Relaxed crystal structures

Tl2MgF8 (C2/m), relaxed in r2SCAN+rVV10:
{"group": "C2/m", "cell": {"a": 9.106, "b": 6.875, "c": 4.714, "beta": 107.42}, "sites": [["Tl", "4i", 0.3254, 0, 0.6037], ["Mg", "2a", 0, 0, 0], ["F", "4i", 0.1321, 0, 0.7523], ["F", "4i", 0.4227, 0, 0.2168], ["F", "8j", 0.1443, 0.1921, 0.2568]]}

Ba2Mg3F10 (C2/m), relaxed in r2SCAN+rVV10:
{"group": "C2/m", "cell": {"a": 18.42, "b": 5.906, "c": 7.727, "beta": 112}, "sites": [["Ba", "4i", 0.1143, 0, 0.72], ["Ba", "4i", 0.2179, 0, 0.3154], ["Mg", "4g", 0, 0.2459, 0], ["Mg", "4i", 0.3228, 0, 0.9831], ["Mg", "4i", 0.4263, 0, 0.5456], ["F", "4e", 0.25, 0.25, 0], ["F", "4h", 0, 0.2796, 0.5], ["F", "4i", 0.017, 0, 0.1821], ["F", "4i", 0.2633, 0, 0.7174], ["F", "4i", 0.3667, 0, 0.2567], ["F", "4i", 0.4787, 0, 0.8179], ["F", "8j", 0.1108, 0.2463, 0.0271], ["F", "8j", 0.1478, 0.2616, 0.4725]]}

MgAu2F8 (P21/c), relaxed in r2SCAN+rVV10:
{"group": "P2_1/c", "cell": {"a": 5.458, "b": 5.411, "c": 10.528, "beta": 109.59}, "sites": [["Mg", "2a", 0, 0, 0], ["Au", "4e", 0.372, 0.1935, 0.3416], ["F", "4e", 0.0713, 0.08, 0.1948], ["F", "4e", 0.1692, 0.1985, 0.4638], ["F", "4e", 0.3234, 0.6901, 0.5151], ["F", "4e", 0.429, 0.6839, 0.2763]]}
